Relaxed structures from a DFT study of Al(CH3)2 adsorbed on Al/Ni-terminated NiAl(110) precovered with 3.7 (Cp) per nm²

They can include metastable forms and reference structures, such as a clean host or a free molecule. Learned potentials proposed many of the starting structures, and made any amorphous part.

A slab (Al57C32H36Ni56), relaxed in rev-vdW-DF2 with the first 56 atoms held:
181
Lattice="14.112 0 0 -4.704 11.6418 0 0 0 25" pbc="T T F"
Ni 0 0 6
Ni 7.056 0 6
Al 4.704 0.832 6
Al 11.76 0.832 6
Ni 2.352 1.663 6
Ni 9.408 1.663 6
Al 0 2.495 6
Al 7.056 2.495 6
Ni 4.704 3.326 6
Ni 11.76 3.326 6
Al 2.352 4.158 6
Al 9.408 4.158 6
Ni 0 4.989 6
Ni 7.056 4.989 6
Al -2.352 5.821 6
Al 4.704 5.821 6
Ni 2.352 6.652 6
Ni 9.408 6.652 6
Al 0 7.484 6
Al 7.056 7.484 6
Ni -2.352 8.316 6
Ni 4.704 8.316 6
Al 2.352 9.147 6
Al 9.408 9.147 6
Ni 0 9.979 6
Ni 7.056 9.979 6
Al -2.352 10.81 6
Al 4.704 10.81 6
Ni 3.528 0 8.037
Ni 10.584 0 8.037
Al 1.176 0.832 8.037
Al 8.232 0.832 8.037
Ni 5.88 1.663 8.037
Ni 12.936 1.663 8.037
Al 3.528 2.495 8.037
Al 10.584 2.495 8.037
Ni 1.176 3.326 8.037
Ni 8.232 3.326 8.037
Al -1.176 4.158 8.037
Al 5.88 4.158 8.037
Ni 3.528 4.989 8.037
Ni 10.584 4.989 8.037
Al 1.176 5.821 8.037
Al 8.232 5.821 8.037
Ni -1.176 6.652 8.037
Ni 5.88 6.652 8.037
Al 3.528 7.484 8.037
Al 10.584 7.484 8.037
Ni 1.176 8.316 8.037
Ni 8.232 8.316 8.037
Al -1.176 9.147 8.037
Al 5.88 9.147 8.037
Ni -3.528 9.979 8.037
Ni 3.528 9.979 8.037
Al 1.176 10.81 8.037
Al 8.232 10.81 8.037
Al 11.752 0.802 10.045
Al 0.03 2.48 10.045
Ni 11.755 3.311 10.002
Al 2.371 4.119 10.048
Al 9.43 4.157 10.019
Al 4.72 5.81 10.018
Al 11.76 5.781 10.019
Ni 9.448 6.639 10.034
Al 7.067 7.458 10.001
Al 2.341 9.121 10.046
Al 9.425 9.133 10.044
Al 4.738 10.815 10.05
Al 4.747 0.833 10.056
Ni 2.361 1.63 10.076
Ni 9.431 1.64 10.075
Al 7.077 2.481 10.06
Ni 0.029 4.975 10.099
Ni 7.048 4.952 10.081
Ni 2.365 6.642 10.082
Al 0.017 7.469 10.076
Ni -2.352 8.276 10.101
Ni 4.697 8.322 10.058
Ni 0.009 9.959 10.124
Ni 7.055 9.962 10.117
Al -2.373 10.751 10.056
Ni -4.695 11.622 10.098
Ni 2.373 11.631 10.074
Ni 4.755 3.318 10.159
Ni 12.941 1.629 11.894
Ni 8.293 3.365 11.918
Ni 3.584 4.986 11.905
Ni -1.225 6.568 11.916
Ni 5.905 6.628 11.91
Ni 8.21 8.283 11.904
Ni 3.549 9.953 11.89
Ni -1.171 11.593 11.87
Ni 5.926 1.737 12.036
Ni 1.2 3.322 12.017
Ni 1.207 8.314 12.043
Al 10.619 2.502 12.105
Al -1.196 4.094 12.091
Ni 10.605 4.959 12.055
Al 8.274 5.835 12.076
Ni -3.583 9.882 12.065
Ni 5.913 11.619 12.091
Al 1.206 0.772 12.212
Al 8.246 0.829 12.161
Al 3.538 2.438 12.201
Al 1.201 5.805 12.187
Al 3.573 7.419 12.225
Al 10.58 7.401 12.236
Al -1.186 9.081 12.208
Al 5.891 9.058 12.18
Al 1.226 10.817 12.19
Al 8.231 10.792 12.18
Al 5.887 4.254 12.548
H 5.815 1.931 13.803
H 1.201 3.612 13.818
C 6.47 1.01 13.945
H -3.902 9.967 13.933
C 1.731 2.634 13.978
H 0.967 8.599 13.964
C 1.549 7.658 14.064
C -3.18 9.129 14.105
C 5.396 10.234 14.24
H 4.31 10.304 14.197
H 7.49 3.886 14.277
C 6.269 11.378 14.258
H -0.055 1.4 14.424
Al 11.047 4.637 14.368
H -0.139 6.235 14.441
H 0.065 11.299 14.382
H 10.634 0.753 14.454
C 1.031 1.468 14.463
C 0.938 6.407 14.455
H 7.192 6.532 14.467
C -1.811 9.392 14.507
H -1.403 10.398 14.462
C 1.139 11.444 14.45
C 7.738 1.114 14.627
H 8.391 1.985 14.597
C 3.05 2.596 14.555
H 3.735 3.447 14.591
C 6.552 4.359 14.629
C 2.898 7.63 14.562
H 3.536 8.507 14.636
C 6.146 9.086 14.613
H -0.467 3.832 14.736
H 9.558 7.457 14.744
C 7.562 10.888 14.682
C 10.548 7.908 14.757
H 5.749 8.084 14.763
C 7.465 9.509 14.907
H 8.4 11.512 14.981
C 6.72 5.754 15.066
C 1.891 5.685 15.213
C -1.41 3.968 15.274
C 3.083 6.414 15.258
H 8.267 8.874 15.271
C 1.892 0.786 15.357
C 3.114 1.464 15.405
C -1.423 8.383 15.416
C 1.976 10.899 15.452
C 7.823 0.058 15.56
C -2.483 7.477 15.556
H 12.416 2.972 15.666
H 1.724 4.722 15.692
H 4.005 6.095 15.735
C 5.94 3.693 15.786
H 5.75 2.627 15.869
H 9.232 3.663 15.909
C 9.747 4.64 15.86
H 8.956 5.399 15.86
H -0.47 8.327 15.939
H -3.064 11.531 15.922
H 3.966 1.189 16.024
H 1.76 10.014 16.05
H -1.2 4.602 16.153
H -2.496 6.619 16.225
C 6.214 5.899 16.332
H 3.941 11.542 16.257
C 5.728 4.616 16.779
H 10.32 4.733 16.798
H 6.182 6.823 16.912
H 5.279 4.416 17.752

A slab (Al57C32H36Ni56), relaxed in rev-vdW-DF2 with the first 56 atoms held:
181
Lattice="14.112 0 0 -4.704 11.6418 0 0 0 25" pbc="T T F"
Ni 0 0 6
Ni 7.056 0 6
Al 4.704 0.832 6
Al 11.76 0.832 6
Ni 2.352 1.663 6
Ni 9.408 1.663 6
Al 0 2.495 6
Al 7.056 2.495 6
Ni 4.704 3.326 6
Ni 11.76 3.326 6
Al 2.352 4.158 6
Al 9.408 4.158 6
Ni 0 4.989 6
Ni 7.056 4.989 6
Al -2.352 5.821 6
Al 4.704 5.821 6
Ni 2.352 6.652 6
Ni 9.408 6.652 6
Al 0 7.484 6
Al 7.056 7.484 6
Ni -2.352 8.316 6
Ni 4.704 8.316 6
Al 2.352 9.147 6
Al 9.408 9.147 6
Ni 0 9.979 6
Ni 7.056 9.979 6
Al -2.352 10.81 6
Al 4.704 10.81 6
Ni 3.528 0 8.037
Ni 10.584 0 8.037
Al 1.176 0.832 8.037
Al 8.232 0.832 8.037
Ni 5.88 1.663 8.037
Ni 12.936 1.663 8.037
Al 3.528 2.495 8.037
Al 10.584 2.495 8.037
Ni 1.176 3.326 8.037
Ni 8.232 3.326 8.037
Al -1.176 4.158 8.037
Al 5.88 4.158 8.037
Ni 3.528 4.989 8.037
Ni 10.584 4.989 8.037
Al 1.176 5.821 8.037
Al 8.232 5.821 8.037
Ni -1.176 6.652 8.037
Ni 5.88 6.652 8.037
Al 3.528 7.484 8.037
Al 10.584 7.484 8.037
Ni 1.176 8.316 8.037
Ni 8.232 8.316 8.037
Al -1.176 9.147 8.037
Al 5.88 9.147 8.037
Ni -3.528 9.979 8.037
Ni 3.528 9.979 8.037
Al 1.176 10.81 8.037
Al 8.232 10.81 8.037
Al 0.028 2.472 10.048
Ni 11.754 3.306 10.011
Al 9.437 4.159 10.021
Al 4.723 5.806 10.037
Al 11.758 5.776 10.023
Ni 9.454 6.647 10.044
Al 7.076 7.461 9.996
Al 2.349 9.124 10.045
Al 9.432 9.136 10.042
Al -2.368 10.748 10.047
Al 4.743 10.818 10.045
Al 4.746 0.828 10.056
Al 11.75 0.794 10.055
Ni 2.366 1.628 10.077
Ni 9.432 1.648 10.068
Al 7.077 2.481 10.055
Al 2.368 4.116 10.057
Ni 0.011 4.958 10.083
Ni 7.051 4.954 10.081
Ni 2.358 6.647 10.134
Al 0.008 7.461 10.069
Ni -2.353 8.264 10.104
Ni 4.724 8.333 10.056
Ni 0.017 9.945 10.109
Ni 7.051 9.953 10.089
Ni -4.691 11.621 10.094
Ni 2.372 11.628 10.072
Ni 4.755 3.312 10.152
Ni 12.945 1.616 11.903
Ni 8.307 3.357 11.909
Ni 3.561 4.989 11.932
Ni -1.225 6.552 11.927
Ni 5.951 6.66 11.914
Ni 8.224 8.281 11.894
Ni 3.579 9.968 11.885
Ni -1.17 11.568 11.87
Ni 5.927 1.73 12.023
Ni 1.189 3.291 12.035
Ni 1.189 8.298 12.049
Al 10.622 2.477 12.132
Al -1.196 4.079 12.107
Ni 10.616 4.947 12.066
Al 1.167 5.777 12.148
Al 8.293 5.827 12.073
Al 3.619 7.451 12.136
Ni -3.553 9.887 12.061
Al 8.242 10.781 12.149
Ni 5.879 11.564 12.093
Al 1.216 0.762 12.21
Al 8.243 0.819 12.155
Al 3.541 2.427 12.193
Al -1.183 9.066 12.182
Al 1.221 10.812 12.18
Al 10.582 7.397 12.257
Al 5.943 9.087 12.299
Al 5.901 4.248 12.479
H 5.828 1.948 13.775
H 1.109 3.49 13.85
C 6.483 1.027 13.928
H -3.801 10.038 13.869
C 1.703 2.547 14.005
C 1.293 7.999 14.141
C -3.174 9.125 14.075
C 2.72 8.139 14.248
C 6.012 10.934 14.235
H 5.11 11.544 14.205
H 7.467 3.945 14.288
H 3.212 9.109 14.313
Al 11.061 4.692 14.399
C 0.999 6.608 14.408
H 7.066 6.603 14.423
H 0.61 8.799 14.404
H 0.076 11.33 14.391
H -0.005 1.196 14.483
C 1.069 1.35 14.505
C 3.039 2.56 14.547
C 3.285 6.868 14.514
H -1.261 10.171 14.531
C 1.154 11.47 14.455
H 12.25 0.863 14.56
C 7.752 1.144 14.605
H 8.41 2.01 14.551
H 3.712 3.419 14.56
C 6.507 4.404 14.587
C 2.214 5.934 14.63
H -0.001 6.221 14.595
H 9.317 7.676 14.631
C -1.83 9.246 14.593
C 5.992 9.54 14.645
C 7.293 11.449 14.616
H 4.331 6.648 14.721
C 10.363 7.967 14.703
H -0.419 4.035 14.845
H 5.097 8.937 14.782
H 2.323 4.897 14.933
C 6.591 5.813 15.004
C 8.026 10.418 15.234
C 7.227 9.261 15.264
C 1.981 0.706 15.374
C 3.171 1.436 15.397
C -1.386 4.12 15.355
C 7.848 0.098 15.549
C -1.629 8.214 15.53
C 1.993 10.949 15.468
C -2.794 7.433 15.594
C 5.82 3.74 15.696
H 7.506 8.313 15.719
H 9.027 10.504 15.651
H 5.685 2.667 15.796
H 12.492 3.117 15.76
H 9.2 3.571 15.803
C 9.683 4.563 15.82
H 8.873 5.305 15.803
H -2.922 11.444 15.947
H 4.046 1.199 15.999
H -0.738 8.064 16.137
H 1.772 10.091 16.101
H -1.238 4.779 16.229
C 5.948 5.964 16.208
H 3.971 11.589 16.24
H 11.142 6.618 16.291
C 5.464 4.678 16.635
H 10.2 4.637 16.792
H 5.809 6.899 16.753
H 4.927 4.482 17.563

A slab (Al57C32H36Ni56), relaxed in rev-vdW-DF2 with the first 56 atoms held:
181
Lattice="14.112 0 0 -4.704 11.6418 0 0 0 25" pbc="T T F"
Ni 0 0 6
Ni 7.056 0 6
Al 4.704 0.832 6
Al 11.76 0.832 6
Ni 2.352 1.663 6
Ni 9.408 1.663 6
Al 0 2.495 6
Al 7.056 2.495 6
Ni 4.704 3.326 6
Ni 11.76 3.326 6
Al 2.352 4.158 6
Al 9.408 4.158 6
Ni 0 4.989 6
Ni 7.056 4.989 6
Al -2.352 5.821 6
Al 4.704 5.821 6
Ni 2.352 6.652 6
Ni 9.408 6.652 6
Al 0 7.484 6
Al 7.056 7.484 6
Ni -2.352 8.316 6
Ni 4.704 8.316 6
Al 2.352 9.147 6
Al 9.408 9.147 6
Ni 0 9.979 6
Ni 7.056 9.979 6
Al -2.352 10.81 6
Al 4.704 10.81 6
Ni 3.528 0 8.037
Ni 10.584 0 8.037
Al 1.176 0.832 8.037
Al 8.232 0.832 8.037
Ni 5.88 1.663 8.037
Ni 12.936 1.663 8.037
Al 3.528 2.495 8.037
Al 10.584 2.495 8.037
Ni 1.176 3.326 8.037
Ni 8.232 3.326 8.037
Al -1.176 4.158 8.037
Al 5.88 4.158 8.037
Ni 3.528 4.989 8.037
Ni 10.584 4.989 8.037
Al 1.176 5.821 8.037
Al 8.232 5.821 8.037
Ni -1.176 6.652 8.037
Ni 5.88 6.652 8.037
Al 3.528 7.484 8.037
Al 10.584 7.484 8.037
Ni 1.176 8.316 8.037
Ni 8.232 8.316 8.037
Al -1.176 9.147 8.037
Al 5.88 9.147 8.037
Ni -3.528 9.979 8.037
Ni 3.528 9.979 8.037
Al 1.176 10.81 8.037
Al 8.232 10.81 8.037
Al 7.066 2.465 10.049
Ni 11.779 3.314 9.991
Al 9.437 4.149 10.019
Al -2.334 5.816 10.047
Ni 2.365 6.632 9.999
Al -0.002 7.465 10.046
Al 2.35 9.116 10.015
Al 9.429 9.132 10.023
Al -2.351 10.784 10.016
Ni 0.004 -0.001 10.065
Al 4.73 0.818 10.063
Al 11.755 0.816 10.054
Ni 9.425 1.631 10.095
Al 0.03 2.493 10.064
Ni 4.72 3.306 10.12
Al 2.352 4.125 10.067
Ni 0.026 4.949 10.058
Ni 7.076 4.977 10.105
Al 4.738 5.817 10.068
Ni 9.413 6.642 10.067
Al 7.055 7.46 10.073
Ni -2.334 8.287 10.069
Ni 4.717 8.297 10.078
Ni 0.007 9.969 10.055
Ni 7.076 9.983 10.129
Al 4.73 10.797 10.073
Ni 2.359 11.612 10.096
Ni 2.352 1.647 10.152
Ni 12.952 1.653 11.917
Ni 8.286 3.319 11.906
Ni 3.542 4.985 11.924
Ni 10.598 5.001 11.941
Ni 1.171 8.305 11.938
Ni 8.278 8.327 11.927
Ni -3.489 9.928 11.936
Ni 3.498 9.899 11.909
Ni -1.208 11.583 11.91
Ni 5.925 1.642 12.02
Ni -1.165 6.645 11.992
Al 10.617 2.55 12.12
Ni 1.161 3.301 12.115
Al -1.216 4.147 12.106
Al 1.194 5.845 12.087
Ni 5.908 6.644 12.084
Ni 5.92 11.634 12.078
Al 1.182 0.751 12.224
Al 8.254 0.765 12.196
Al 3.56 2.456 12.195
Al 5.915 4.148 12.211
Al 8.287 5.782 12.242
Al 3.488 7.454 12.164
Al 5.882 9.134 12.176
Al 1.193 10.739 12.248
Al 8.322 10.773 12.198
Al 10.593 7.478 12.284
Al -1.174 9.131 12.262
H 5.861 1.921 13.812
C 6.408 0.963 14.015
H 5.825 6.998 14.091
C 6.396 6.056 14.181
H -0.86 6.626 14.15
C 6.064 11.345 14.212
C 1.084 2.803 14.288
C 2.414 3.324 14.293
H 10.02 0.465 14.405
H 12.581 0.975 14.387
H 2.666 4.379 14.36
H -0.004 11.222 14.45
C 7.465 11.608 14.373
C 3.322 2.244 14.546
H 0.194 3.385 14.518
C 7.792 5.972 14.54
H 8.492 6.807 14.531
C 5.871 9.945 14.527
C 1.06 11.425 14.537
C 7.732 0.993 14.585
C 1.193 1.386 14.574
H 8.372 1.877 14.569
C 5.78 4.841 14.636
H 4.703 4.715 14.721
H 1.729 7.986 14.741
H 4.9 9.477 14.695
C 8.117 10.401 14.715
C 2.546 1.073 14.75
H 4.357 2.365 14.85
H 0.869 5.444 14.835
C -1.522 7.247 14.775
C 7.126 9.392 14.832
H 0.371 0.739 14.861
H 10.722 6.009 14.885
H 9.18 10.263 14.902
H 2.923 0.089 15.005
C 11.192 6.986 14.98
H 7.305 8.364 15.133
C -1.302 8.636 15.078
H -0.328 9.121 15.103
C 7.994 4.744 15.212
C 6.769 4.069 15.289
C 1.954 10.796 15.431
H 12.41 4.134 15.471
C 1.967 7.254 15.512
C 10.62 8.147 15.53
C 3.141 11.534 15.466
H 8.948 4.388 15.602
C -2.504 9.153 15.587
C 1.278 5.991 15.697
H 6.604 3.115 15.786
H 9.609 8.231 15.923
H 1.749 9.896 16.008
H -2.639 10.134 16.04
H 3.998 11.313 16.097
C -1.5 4.458 16.51
C 2.941 7.366 16.493
Al -0.606 6.236 16.59
H 3.58 8.232 16.671
C 1.968 5.314 16.786
H -0.91 3.662 16.996
H 11.634 4.49 17.021
H 1.734 4.317 17.16
C 2.934 6.173 17.284
H 3.563 5.989 18.154
C -0.709 7.403 18.162
H -1.675 7.929 18.218
H 0.086 8.166 18.155
H -0.596 6.819 19.09

A slab (Al57C32H36Ni56), relaxed in rev-vdW-DF2 with the first 56 atoms held:
181
Lattice="14.112 0 0 -4.704 11.6418 0 0 0 25" pbc="T T F"
Ni 0 0 6
Ni 7.056 0 6
Al 4.704 0.832 6
Al 11.76 0.832 6
Ni 2.352 1.663 6
Ni 9.408 1.663 6
Al 0 2.495 6
Al 7.056 2.495 6
Ni 4.704 3.326 6
Ni 11.76 3.326 6
Al 2.352 4.158 6
Al 9.408 4.158 6
Ni 0 4.989 6
Ni 7.056 4.989 6
Al -2.352 5.821 6
Al 4.704 5.821 6
Ni 2.352 6.652 6
Ni 9.408 6.652 6
Al 0 7.484 6
Al 7.056 7.484 6
Ni -2.352 8.316 6
Ni 4.704 8.316 6
Al 2.352 9.147 6
Al 9.408 9.147 6
Ni 0 9.979 6
Ni 7.056 9.979 6
Al -2.352 10.81 6
Al 4.704 10.81 6
Ni 3.528 0 8.037
Ni 10.584 0 8.037
Al 1.176 0.832 8.037
Al 8.232 0.832 8.037
Ni 5.88 1.663 8.037
Ni 12.936 1.663 8.037
Al 3.528 2.495 8.037
Al 10.584 2.495 8.037
Ni 1.176 3.326 8.037
Ni 8.232 3.326 8.037
Al -1.176 4.158 8.037
Al 5.88 4.158 8.037
Ni 3.528 4.989 8.037
Ni 10.584 4.989 8.037
Al 1.176 5.821 8.037
Al 8.232 5.821 8.037
Ni -1.176 6.652 8.037
Ni 5.88 6.652 8.037
Al 3.528 7.484 8.037
Al 10.584 7.484 8.037
Ni 1.176 8.316 8.037
Ni 8.232 8.316 8.037
Al -1.176 9.147 8.037
Al 5.88 9.147 8.037
Ni -3.528 9.979 8.037
Ni 3.528 9.979 8.037
Al 1.176 10.81 8.037
Al 8.232 10.81 8.037
Al 11.799 0.826 10.039
Al 4.726 0.852 10.047
Ni 9.439 1.684 9.991
Al 7.043 2.486 10.02
Al 2.37 4.151 10.028
Al 9.433 4.159 10.034
Ni 7.034 4.995 10.039
Al 4.709 5.818 10.04
Al 7.055 7.471 10.012
Ni 7.08 9.973 10.03
Al -2.373 10.765 10.026
Al 4.701 10.813 10.019
Ni 2.369 1.64 10.051
Al 0.001 2.451 10.051
Ni 4.717 3.325 10.08
Ni 11.777 3.296 10.136
Ni 0.023 4.976 10.077
Al 11.764 5.777 10.071
Ni 2.332 6.619 10.137
Ni 9.431 6.643 10.102
Al 0.042 7.479 10.057
Ni -2.338 8.284 10.076
Ni 4.709 8.318 10.075
Al 2.367 9.136 10.117
Al 9.413 9.111 10.083
Ni 0.005 9.954 10.083
Ni 2.346 11.619 10.14
Ni 9.413 11.589 10.157
Ni 10.618 0.013 11.9
Ni 1.226 3.316 11.898
Ni 8.207 3.334 11.886
Ni 3.54 4.944 11.948
Ni -1.091 6.609 11.915
Ni -1.204 11.606 11.859
Al 8.31 0.908 12.039
Ni 12.935 1.641 12.026
Ni 5.908 1.714 12.019
Ni 10.538 4.953 12.046
Ni 5.903 6.681 12.026
Ni 8.14 8.235 11.996
Ni -3.522 9.944 12.011
Al 8.202 5.779 12.089
Al 3.597 7.411 12.109
Ni 1.235 8.16 12.115
Al 5.903 9.179 12.072
Ni 3.627 10.112 12.072
Al 1.113 10.811 12.128
Al 1.195 0.819 12.203
Al 10.558 2.469 12.233
Al -1.151 4.136 12.194
Al 5.882 4.2 12.221
Al 10.64 7.438 12.203
Al -1.161 9.067 12.188
Al 8.217 10.744 12.244
Al 3.54 2.488 12.273
Al 1.195 5.706 12.594
H 6.12 1.129 13.771
H 12.843 1.885 13.792
H -3.761 10.088 13.759
H 10.279 5.2 13.881
C 2.571 8.276 13.933
C -3.059 9.207 13.923
C 13.498 0.975 13.965
C 10.92 4.293 14.038
C 3.576 9.35 14.002
C 5.453 1.973 14.079
C 1.271 8.883 14.069
C 2.882 10.584 14.125
Al 6.923 7.336 14.175
C 1.441 10.337 14.181
H 3.523 0.825 14.345
H -1.298 5.394 14.44
H 2.776 7.311 14.417
H 9.478 7.692 14.414
H 4.566 9.173 14.408
H 1.293 2.06 14.466
H 0.938 4.289 14.492
C 12.265 4.46 14.547
H 3.581 4.746 14.457
C 10.524 7.986 14.492
H 0.453 8.344 14.532
H -1.246 10.373 14.508
H 7.156 11.205 14.538
H 3.346 11.501 14.499
C 0.698 1.149 14.554
C 4.126 1.695 14.61
H 9.343 2.8 14.638
C -1.798 9.437 14.575
C 8.216 11.453 14.595
C 10.385 3.116 14.685
C 1.397 5.258 14.749
H 7.032 3.375 14.829
H 8.348 5.081 14.82
H 0.803 10.944 14.828
C 6.017 2.996 14.916
C 2.826 5.256 15.052
C 7.837 5.933 15.289
H 6.133 9.635 15.437
C 0.865 0.152 15.54
C 12.498 3.452 15.503
C -2.696 7.547 15.498
C 11.356 2.632 15.58
C -1.617 8.436 15.554
C 6.361 8.581 15.645
C 9.13 10.981 15.563
C 3.933 2.518 15.727
C 0.787 6.02 15.84
C 5.092 3.308 15.911
H 7.022 5.513 15.906
H -0.278 6.151 15.996
H 8.545 6.411 15.987
H -0.702 3.324 16.084
H 11.265 6.678 16.136
H 1.739 0.031 16.179
H 11.246 1.762 16.225
C 3.049 6.017 16.18
H 5.495 8.151 16.179
H 8.976 10.124 16.217
H -0.784 8.378 16.252
H 3.04 2.555 16.351
H 7.204 8.566 16.358
H 4.019 6.238 16.625
H 5.228 4.042 16.703
C 1.78 6.482 16.674
H 1.636 7.095 17.564
